Relaxed structures: Cmc21 BaZnF4(110) on Fd-3m Si(100)

2 cells of BaZnF4(110) on 6 of Si(100), with [1-10] along [011]; the film is strained by +2.9% and −0.1% in the plane and −0.8% along its normal. The learned potential PET-MAD placed the film on the substrate, for up to three pairs of terminations. DFT then relaxed up to 6 Å on each side of the interface, with the rest of the substrate held and the rest of the film rigid, and the same atoms of each slab alone.

The interface (20 Ba, 80 F, 12 H, 102 Si and 20 Zn atoms), relaxed in r2SCAN+rVV10:
234
Lattice="7.6806 0 0 0 11.5209 0 0 0 60.48" pbc="T T F"
H 1.923 1.66 7.497
H 5.763 1.66 7.497
H 1.923 5.5 7.497
H 5.763 5.5 7.497
H 1.923 9.34 7.497
H 5.763 9.34 7.497
H 1.915 3.691 8.647
H 5.755 3.691 8.647
H 1.915 7.531 8.647
H 5.755 7.531 8.647
H 1.915 11.371 8.647
H 5.755 11.371 8.647
Si 1.92 2.223 8.871
Si 5.76 2.223 8.871
Si 1.92 6.063 8.871
Si 5.76 6.063 8.871
Si 1.92 9.904 8.871
Si 5.76 9.904 8.871
Si 3.839 1.896 10.162
Si 7.679 1.896 10.162
Si 3.839 5.736 10.162
Si 7.679 5.736 10.162
Si 3.839 9.576 10.162
Si 7.679 9.576 10.162
Si 0 3.818 11.518
Si 3.841 3.818 11.518
Si 0 7.658 11.518
Si 3.841 7.658 11.518
Si 0 11.498 11.518
Si 3.841 11.498 11.518
Si 1.92 0.002 12.874
Si 5.76 0.002 12.874
Si 1.92 3.842 12.874
Si 5.76 3.842 12.874
Si 1.92 7.683 12.874
Si 5.76 7.683 12.874
Si 1.92 1.92 14.229
Si 5.76 1.92 14.229
Si 1.92 5.76 14.229
Si 5.76 5.76 14.229
Si 1.92 9.601 14.229
Si 5.76 9.601 14.229
Si 0 1.92 15.587
Si 3.84 1.92 15.587
Si 0 5.76 15.587
Si 3.84 5.76 15.587
Si 0 9.601 15.587
Si 3.84 9.601 15.587
Si 0 0 16.944
Si 3.84 0 16.944
Si 0 3.84 16.944
Si 3.84 3.84 16.944
Si 0 7.681 16.944
Si 3.84 7.681 16.944
Si 1.92 0 18.302
Si 5.76 0 18.302
Si 1.92 3.84 18.302
Si 5.76 3.84 18.302
Si 1.92 7.681 18.302
Si 5.76 7.681 18.302
Si 1.92 1.92 19.66
Si 5.76 1.92 19.66
Si 1.92 5.76 19.66
Si 5.76 5.76 19.66
Si 1.92 9.601 19.66
Si 5.76 9.601 19.66
Si 0 1.92 21.018
Si 3.84 1.92 21.018
Si 0 5.76 21.018
Si 3.84 5.76 21.018
Si 0 9.601 21.018
Si 3.84 9.601 21.018
Si 0 0 22.375
Si 3.84 0 22.375
Si 0 3.84 22.375
Si 3.84 3.84 22.375
Si 0 7.681 22.375
Si 3.84 7.681 22.375
Si 1.92 0 23.733
Si 5.76 0 23.733
Si 1.92 3.84 23.733
Si 5.76 3.84 23.733
Si 1.92 7.681 23.733
Si 5.76 7.681 23.733
Si 1.92 1.92 25.091
Si 5.76 1.92 25.091
Si 1.92 5.76 25.091
Si 5.76 5.76 25.091
Si 1.92 9.601 25.091
Si 5.76 9.601 25.091
Si 3.839 1.922 26.38
Si 3.826 5.749 26.423
Si 3.832 9.603 26.389
Si 0.003 1.918 26.516
Si 0.001 5.74 26.536
Si 0.001 9.61 26.521
Si 3.869 0.008 27.685
Si 3.807 3.804 27.735
Si 3.757 7.7 27.722
Si 7.662 0.01 27.935
Si 7.676 7.685 27.923
Si 7.661 3.808 27.961
Si 2.042 0.013 29.133
Si 5.63 7.697 29.126
Si 5.642 0.096 29.217
Si 5.623 3.691 29.207
Si 1.999 3.797 29.26
Si 1.969 7.676 29.281
Si 4.976 5.715 30.188
Si 5.003 9.632 30.319
Si 2.781 1.863 30.41
Si 2.562 5.728 30.5
Si 2.588 9.653 30.452
Si 5.18 1.892 30.737
F 5.791 5.776 31.635
F 5.638 9.644 31.858
F 2.116 1.644 31.969
Zn 2.159 10.664 32.5
Zn 2.577 5.627 32.833
F 3.736 7.087 33.437
F 3.824 4.294 33.55
F 3.599 10.976 33.756
Ba 6.148 11.5 33.834
Ba 6.128 5.757 34.108
F 1.037 10.935 34.069
F 7.348 2.352 34.405
F 7.157 8.161 34.415
F 1.427 5.369 34.564
Ba 2.4 2.672 34.877
Ba 2.696 8.646 35.106
F 4.759 1.467 35.621
F 5.215 9.912 35.796
F 5.343 4.155 35.909
F 4.768 7.204 35.898
Zn 6.391 2.546 36.152
Zn 6.388 8.357 36.21
F 7.115 0.586 36.431
F 7.183 6.408 36.525
F 0.348 3.555 36.713
F 0.355 9.376 36.701
Zn 1.159 5.427 36.84
Zn 1.059 11.207 36.979
F 2.212 1.235 37.062
F 2.229 7.044 37.118
F 2.733 4.278 37.173
F 2.705 10.125 37.29
Ba 4.885 11.448 37.895
Ba 4.948 5.619 37.969
F 5.897 2.517 38.23
F 5.897 8.277 38.23
F 0.432 5.418 38.854
F 0.432 11.179 38.854
Ba 1.401 2.771 39.129
Ba 1.401 8.531 39.129
F 3.589 1.369 39.746
F 3.589 7.129 39.746
F 3.995 4.103 39.857
F 3.995 9.863 39.857
Zn 5.143 2.566 40.2
Zn 5.143 8.326 40.2
F 5.998 0.692 40.43
F 5.998 6.453 40.43
F 6.772 3.599 40.664
F 6.772 9.359 40.664
Zn 7.642 5.452 40.895
Zn 7.642 11.212 40.895
F 1.116 1.26 41.227
F 1.116 7.02 41.227
F 1.51 4.291 41.351
F 1.51 10.051 41.351
Ba 3.714 5.647 41.964
Ba 3.714 11.408 41.964
F 4.674 2.517 42.241
F 4.674 8.277 42.241
F 6.89 5.418 42.865
F 6.89 11.179 42.865
Ba 0.178 2.771 43.14
Ba 0.178 8.531 43.14
F 2.366 1.369 43.757
F 2.366 7.129 43.757
F 2.772 4.103 43.868
F 2.772 9.863 43.868
Zn 3.921 2.566 44.212
Zn 3.921 8.326 44.212
F 4.776 0.692 44.441
F 4.776 6.453 44.441
F 5.549 3.599 44.675
F 5.549 9.359 44.675
Zn 6.42 5.452 44.906
Zn 6.42 11.212 44.906
F 7.574 1.26 45.238
F 7.574 7.02 45.238
F 0.287 4.291 45.362
F 0.287 10.051 45.362
Ba 2.492 5.647 45.975
Ba 2.492 11.408 45.975
F 3.452 2.517 46.252
F 3.452 8.277 46.252
F 5.667 5.418 46.876
F 5.667 11.179 46.876
Ba 6.646 2.765 47.175
Ba 6.646 8.525 47.175
F 1.144 1.396 47.785
F 1.144 7.156 47.785
F 1.579 4.133 47.905
F 1.579 9.893 47.905
Zn 2.741 2.57 48.181
Zn 2.741 8.331 48.181
F 3.541 0.681 48.415
F 3.541 6.441 48.415
F 4.424 3.497 48.654
F 4.424 9.258 48.654
Zn 5.17 5.448 48.95
Zn 5.17 11.208 48.95
F 6.329 1.263 49.371
F 6.786 4.288 49.391
F 6.329 7.023 49.371
F 6.786 10.048 49.391
Ba 1.245 5.674 50.008
Ba 1.245 11.435 50.008
F 2.231 2.543 50.192
F 2.231 8.303 50.192
F 4.408 5.247 50.778
F 4.408 11.008 50.778
Ba 5.528 2.896 51.261
Ba 5.528 8.656 51.261
F 0.223 1.446 51.957
F 0.394 4.152 51.993
F 0.223 7.207 51.957
F 0.394 9.912 51.993
Zn 1.63 2.723 52.094
Zn 1.63 8.483 52.094
F 3.355 2.682 52.76
F 3.355 8.443 52.76

The strained slab of Cmc21 BaZnF4(110) alone (20 Ba, 80 F and 20 Zn atoms), relaxed in r2SCAN+rVV10:
120
Lattice="7.6806 0 0 0 11.5209 0 0 0 33.6" pbc="T T F"
F 0.514 4.913 6.611
F 0.327 11.428 6.677
F 2.717 7.309 7.099
Zn 2.125 5.569 7.239
Zn 2.066 11.417 7.289
F 3.282 1.362 7.378
F 3.514 10.195 7.421
F 3.702 4.554 7.577
Ba 5.771 0.091 8.053
Ba 6.247 5.372 8.266
F 6.668 2.571 8.543
F 7.267 7.881 8.63
F 1.426 5.396 9.167
F 1.514 11.155 9.185
Ba 2.451 8.533 9.308
Ba 2.57 2.863 9.403
F 4.673 7.108 9.803
F 5.155 9.849 9.921
F 4.571 1.326 10.029
F 4.966 4.062 10.144
Zn 6.274 8.249 10.307
Zn 6.191 2.516 10.49
F 6.991 0.621 10.626
F 6.948 6.31 10.774
F 0.165 3.552 10.881
F 0.159 9.305 10.956
Zn 0.977 5.446 11.201
Zn 0.979 11.19 11.164
F 2.084 1.271 11.428
F 2.165 7.002 11.434
F 2.545 4.285 11.623
F 2.584 10.034 11.577
Ba 4.714 5.682 12.186
Ba 4.814 11.297 12.186
F 5.721 2.491 12.482
F 5.721 8.251 12.482
F 0.256 5.392 13.106
F 0.256 11.153 13.106
Ba 1.225 2.744 13.381
Ba 1.225 8.505 13.381
F 3.413 1.343 13.998
F 3.413 7.103 13.998
F 3.819 4.077 14.109
F 3.819 9.837 14.109
Zn 4.968 2.54 14.452
Zn 4.968 8.3 14.452
F 5.823 0.666 14.682
F 5.823 6.427 14.682
F 6.596 3.573 14.916
F 6.596 9.333 14.916
Zn 7.467 5.426 15.147
Zn 7.467 11.186 15.147
F 0.94 1.234 15.479
F 0.94 6.994 15.479
F 1.334 4.265 15.603
F 1.334 10.025 15.603
Ba 3.539 5.621 16.216
Ba 3.539 11.382 16.216
F 4.499 2.491 16.493
F 4.499 8.251 16.493
F 6.714 5.392 17.117
F 6.714 11.153 17.117
Ba 0.003 2.744 17.392
Ba 0.003 8.505 17.392
F 2.191 1.343 18.009
F 2.191 7.103 18.009
F 2.597 4.077 18.12
F 2.597 9.837 18.12
Zn 3.745 2.54 18.464
Zn 3.745 8.3 18.464
F 4.6 0.666 18.693
F 4.6 6.427 18.693
F 5.373 3.573 18.927
F 5.373 9.333 18.927
Zn 6.244 5.426 19.158
Zn 6.244 11.186 19.158
F 7.398 1.234 19.49
F 7.398 6.994 19.49
F 0.111 4.265 19.614
F 0.111 10.025 19.614
Ba 2.316 5.621 20.227
Ba 2.316 11.382 20.227
F 3.276 2.491 20.504
F 3.276 8.251 20.504
F 5.492 5.392 21.128
F 5.492 11.153 21.128
Ba 6.47 2.739 21.427
Ba 6.47 8.499 21.427
F 0.969 1.37 22.037
F 0.969 7.13 22.037
F 1.404 4.107 22.157
F 1.404 9.867 22.157
Zn 2.566 2.544 22.433
Zn 2.566 8.305 22.433
F 3.366 0.654 22.667
F 3.366 6.415 22.667
F 4.248 3.471 22.906
F 4.248 9.232 22.906
Zn 4.995 5.422 23.202
Zn 4.995 11.182 23.202
F 6.153 1.237 23.622
F 6.611 4.262 23.643
F 6.153 6.997 23.622
F 6.611 10.022 23.643
Ba 1.069 5.648 24.26
Ba 1.069 11.409 24.26
F 2.056 2.517 24.444
F 2.056 8.277 24.444
F 4.232 5.221 25.03
F 4.232 10.982 25.03
Ba 5.352 2.87 25.513
Ba 5.352 8.63 25.513
F 0.048 1.42 26.209
F 0.219 4.126 26.245
F 0.048 7.181 26.209
F 0.219 9.886 26.245
Zn 1.454 2.697 26.346
Zn 1.454 8.457 26.346
F 3.179 2.656 27.012
F 3.179 8.417 27.012

The interface (20 Ba, 80 F, 12 H, 102 Si and 20 Zn atoms), relaxed in r2SCAN+rVV10:
234
Lattice="7.6806 0 0 0 11.5209 0 0 0 57.6" pbc="T T F"
H 1.923 1.66 6.684
H 5.763 1.66 6.684
H 1.923 5.5 6.684
H 5.763 5.5 6.684
H 1.923 9.34 6.684
H 5.763 9.34 6.684
H 1.915 3.691 7.834
H 5.755 3.691 7.834
H 1.915 7.531 7.834
H 5.755 7.531 7.834
H 1.915 11.371 7.834
H 5.755 11.371 7.834
Si 1.92 2.223 8.058
Si 5.76 2.223 8.058
Si 1.92 6.063 8.058
Si 5.76 6.063 8.058
Si 1.92 9.904 8.058
Si 5.76 9.904 8.058
Si 3.839 1.896 9.349
Si 7.679 1.896 9.349
Si 3.839 5.736 9.349
Si 7.679 5.736 9.349
Si 3.839 9.576 9.349
Si 7.679 9.576 9.349
Si 0 3.818 10.706
Si 3.841 3.818 10.706
Si 0 7.658 10.706
Si 3.841 7.658 10.706
Si 0 11.498 10.706
Si 3.841 11.498 10.706
Si 1.92 0.002 12.062
Si 5.76 0.002 12.062
Si 1.92 3.842 12.062
Si 5.76 3.842 12.062
Si 1.92 7.683 12.062
Si 5.76 7.683 12.062
Si 1.92 1.92 13.416
Si 5.76 1.92 13.416
Si 1.92 5.76 13.416
Si 5.76 5.76 13.416
Si 1.92 9.601 13.416
Si 5.76 9.601 13.416
Si 0 1.92 14.774
Si 3.84 1.92 14.774
Si 0 5.76 14.774
Si 3.84 5.76 14.774
Si 0 9.601 14.774
Si 3.84 9.601 14.774
Si 0 0 16.132
Si 3.84 0 16.132
Si 0 3.84 16.132
Si 3.84 3.84 16.132
Si 0 7.681 16.132
Si 3.84 7.681 16.132
Si 1.92 0 17.49
Si 5.76 0 17.49
Si 1.92 3.84 17.49
Si 5.76 3.84 17.49
Si 1.92 7.681 17.49
Si 5.76 7.681 17.49
Si 1.92 1.92 18.848
Si 5.76 1.92 18.848
Si 1.92 5.76 18.848
Si 5.76 5.76 18.848
Si 1.92 9.601 18.848
Si 5.76 9.601 18.848
Si 0 1.92 20.205
Si 3.84 1.92 20.205
Si 0 5.76 20.205
Si 3.84 5.76 20.205
Si 0 9.601 20.205
Si 3.84 9.601 20.205
Si 0 0 21.563
Si 3.84 0 21.563
Si 0 3.84 21.563
Si 3.84 3.84 21.563
Si 0 7.681 21.563
Si 3.84 7.681 21.563
Si 1.92 0 22.921
Si 5.76 0 22.921
Si 1.92 3.84 22.921
Si 5.76 3.84 22.921
Si 1.92 7.681 22.921
Si 5.76 7.681 22.921
Si 1.92 1.92 24.279
Si 5.76 1.92 24.279
Si 1.92 5.76 24.279
Si 5.76 5.76 24.279
Si 1.92 9.601 24.279
Si 5.76 9.601 24.279
Si 3.836 1.921 25.566
Si 3.844 5.757 25.584
Si 3.841 9.594 25.578
Si 7.676 1.911 25.708
Si -0.001 5.758 25.72
Si 7.674 9.605 25.716
Si 3.826 0.004 26.864
Si 3.825 3.836 26.898
Si 3.832 7.669 26.915
Si 0.037 0 27.134
Si 7.633 3.83 27.119
Si 7.647 7.679 27.138
Si 5.647 0 28.346
Si 1.959 3.68 28.382
Si 5.613 3.834 28.405
Si 5.623 7.636 28.437
Si 1.979 7.855 28.413
Si 2.084 11.515 28.381
Si 2.725 5.756 29.052
Si 4.944 9.599 29.531
Si 4.924 1.907 29.562
Si 4.964 5.705 29.73
Si 2.512 1.872 29.797
Si 2.558 9.67 29.837
F 5.784 1.954 31.014
F 5.813 9.633 30.962
Ba 0.231 5.739 31.789
Ba 0.101 11.412 31.795
Zn 3.902 5.399 31.996
F 2.186 4.263 32.098
F 2.505 6.812 32.276
F 2.336 0.971 32.7
F 4.255 9.182 33.035
F 1.719 9.955 33.003
F 4.499 3.763 33.099
Zn 3.44 10.97 33.093
F 5.064 0.641 33.225
F 5.239 6.442 33.161
Zn 5.854 2.496 33.524
F 7.205 4.054 33.556
Zn 5.867 8.273 33.611
F 6.795 9.932 33.648
F 7.463 1.445 33.819
F 7.583 7.239 33.813
Ba 2.113 2.864 34.413
Ba 2.325 8.103 34.622
F 2.867 5.391 34.92
F 3.348 10.898 35.066
F 5.25 2.504 35.469
F 5.187 8.076 35.489
Ba 6.153 5.47 35.683
Ba 6.218 11.333 35.741
F 0.641 4.11 36.31
F 0.7 9.88 36.277
F 1.121 1.124 36.365
F 0.966 6.816 36.49
Zn 2.219 5.307 36.805
Zn 2.219 11.068 36.805
F 3.074 3.433 37.034
F 3.074 9.194 37.034
F 3.848 0.58 37.268
F 3.848 6.34 37.268
Zn 4.718 2.433 37.499
Zn 4.718 8.193 37.499
F 5.872 4.001 37.831
F 5.872 9.761 37.831
F 6.266 1.271 37.955
F 6.266 7.032 37.955
Ba 0.79 2.628 38.568
Ba 0.79 8.388 38.568
F 1.75 5.258 38.845
F 1.75 11.018 38.845
F 3.966 2.399 39.469
F 3.966 8.159 39.469
Ba 4.935 5.512 39.744
Ba 4.935 11.272 39.744
F 7.123 4.11 40.362
F 7.123 9.871 40.362
F 7.529 1.083 40.472
F 7.529 6.844 40.472
Zn 0.997 5.307 40.816
Zn 0.997 11.068 40.816
F 1.852 3.433 41.045
F 1.852 9.194 41.045
F 2.625 0.58 41.28
F 2.625 6.34 41.28
Zn 3.496 2.433 41.511
Zn 3.496 8.193 41.511
F 4.65 4.001 41.842
F 4.65 9.761 41.842
F 5.044 1.271 41.966
F 5.044 7.032 41.966
Ba 7.248 2.628 42.58
Ba 7.248 8.388 42.58
F 0.528 5.258 42.856
F 0.528 11.018 42.856
F 2.743 2.399 43.481
F 2.743 8.159 43.481
Ba 3.712 5.512 43.756
Ba 3.712 11.272 43.756
F 5.9 4.11 44.373
F 5.9 9.871 44.373
F 6.306 1.083 44.483
F 6.306 6.844 44.483
Zn 7.455 5.307 44.827
Zn 7.455 11.068 44.827
F 0.629 3.433 45.057
F 0.629 9.194 45.057
F 1.402 0.58 45.291
F 1.402 6.34 45.291
Zn 2.273 2.433 45.522
Zn 2.273 8.193 45.522
F 3.375 4.018 45.862
F 3.375 9.778 45.862
F 3.814 1.262 45.987
F 3.814 7.022 45.987
Ba 6.048 2.611 46.586
Ba 6.048 8.372 46.586
F 6.987 5.212 46.902
F 6.987 10.972 46.902
F 1.525 2.47 47.469
F 1.525 8.23 47.469
Ba 2.466 5.514 47.854
Ba 2.466 11.274 47.854
F 4.704 4.126 48.297
F 4.704 9.886 48.297
F 5.017 1.153 48.496
F 5.017 6.914 48.496
Zn 6.222 5.351 48.915
Zn 6.222 11.111 48.915
F 0.114 0.731 49.175
F 0.114 6.492 49.175
F 7.071 3.416 49.292
F 7.071 9.177 49.292
Zn 1.09 2.445 49.42
Zn 1.09 8.206 49.42
F 2.255 3.909 49.946
F 2.255 9.669 49.946
F 2.548 1.292 50.055
F 2.548 7.053 50.055
Ba 4.598 2.748 50.455
Ba 4.598 8.508 50.455
F 5.442 5.254 50.724
F 5.442 11.014 50.724

The strained slab of Cmc21 BaZnF4(110) alone (20 Ba, 80 F and 20 Zn atoms), relaxed in r2SCAN+rVV10:
120
Lattice="7.6806 0 0 0 11.5209 0 0 0 33.6" pbc="T T F"
F 6.474 2.245 7.255
F 6.474 8.005 7.255
Ba 7.317 5.511 7.527
Ba 7.317 11.272 7.527
F 1.688 4.06 7.935
F 1.688 9.82 7.935
F 1.984 0.906 8.031
F 1.984 6.667 8.031
Zn 3.152 5.205 8.558
Zn 3.152 10.966 8.558
F 4.85 0.418 8.697
F 4.85 6.178 8.697
F 4.122 3.488 8.793
F 4.122 9.249 8.793
Zn 5.697 2.356 9.067
Zn 5.697 8.116 9.067
F 6.903 3.917 9.476
F 6.903 9.677 9.476
F 7.225 1.133 9.67
F 7.225 6.894 9.67
Ba 1.771 2.511 10.124
Ba 1.771 8.271 10.124
F 2.698 5.227 10.508
F 2.698 10.987 10.508
F 4.951 2.221 11.07
F 4.951 7.982 11.07
Ba 5.887 5.389 11.383
Ba 5.887 11.149 11.383
F 0.425 4.014 11.977
F 0.425 9.775 11.977
F 0.841 0.996 12.104
F 0.841 6.757 12.104
Zn 1.967 5.184 12.444
Zn 1.967 10.945 12.444
F 2.822 3.311 12.674
F 2.822 9.071 12.674
F 3.595 0.457 12.908
F 3.595 6.217 12.908
Zn 4.466 2.31 13.139
Zn 4.466 8.07 13.139
F 5.62 3.878 13.471
F 5.62 9.638 13.471
F 6.014 1.149 13.595
F 6.014 6.909 13.595
Ba 0.538 2.505 14.208
Ba 0.538 8.265 14.208
F 1.498 5.135 14.485
F 1.498 10.896 14.485
F 3.713 2.276 15.109
F 3.713 8.037 15.109
Ba 4.683 5.389 15.384
Ba 4.683 11.149 15.384
F 6.87 3.987 16.002
F 6.87 9.748 16.002
F 7.276 0.961 16.112
F 7.276 6.721 16.112
Zn 0.744 5.184 16.456
Zn 0.744 10.945 16.456
F 1.6 3.311 16.685
F 1.6 9.071 16.685
F 2.373 0.457 16.919
F 2.373 6.217 16.919
Zn 3.243 2.31 17.15
Zn 3.243 8.07 17.15
F 4.397 3.878 17.482
F 4.397 9.638 17.482
F 4.791 1.149 17.606
F 4.791 6.909 17.606
Ba 6.996 2.505 18.219
Ba 6.996 8.265 18.219
F 0.275 5.135 18.496
F 0.275 10.896 18.496
F 2.491 2.276 19.12
F 2.491 8.037 19.12
Ba 3.46 5.389 19.395
Ba 3.46 11.149 19.395
F 5.648 3.987 20.013
F 5.648 9.748 20.013
F 6.054 0.961 20.123
F 6.054 6.721 20.123
Zn 7.202 5.184 20.467
Zn 7.202 10.945 20.467
F 0.377 3.311 20.696
F 0.377 9.071 20.696
F 1.15 0.457 20.93
F 1.15 6.217 20.93
Zn 2.021 2.31 21.162
Zn 2.021 8.07 21.162
F 3.123 3.895 21.501
F 3.123 9.655 21.501
F 3.561 1.139 21.627
F 3.561 6.899 21.627
Ba 5.795 2.488 22.226
Ba 5.795 8.249 22.226
F 6.735 5.089 22.541
F 6.735 10.849 22.541
F 1.273 2.347 23.108
F 1.273 8.108 23.108
Ba 2.214 5.391 23.493
Ba 2.214 11.152 23.493
F 4.452 4.003 23.937
F 4.452 9.763 23.937
F 4.765 1.03 24.136
F 4.765 6.791 24.136
Zn 5.97 5.228 24.555
Zn 5.97 10.989 24.555
F 7.542 0.608 24.814
F 7.542 6.369 24.814
F 6.819 3.293 24.931
F 6.819 9.054 24.931
Zn 0.838 2.323 25.059
Zn 0.838 8.083 25.059
F 2.002 3.786 25.585
F 2.002 9.546 25.585
F 2.295 1.17 25.695
F 2.295 6.93 25.695
Ba 4.346 2.625 26.095
Ba 4.346 8.385 26.095
F 5.189 5.131 26.364
F 5.189 10.891 26.364
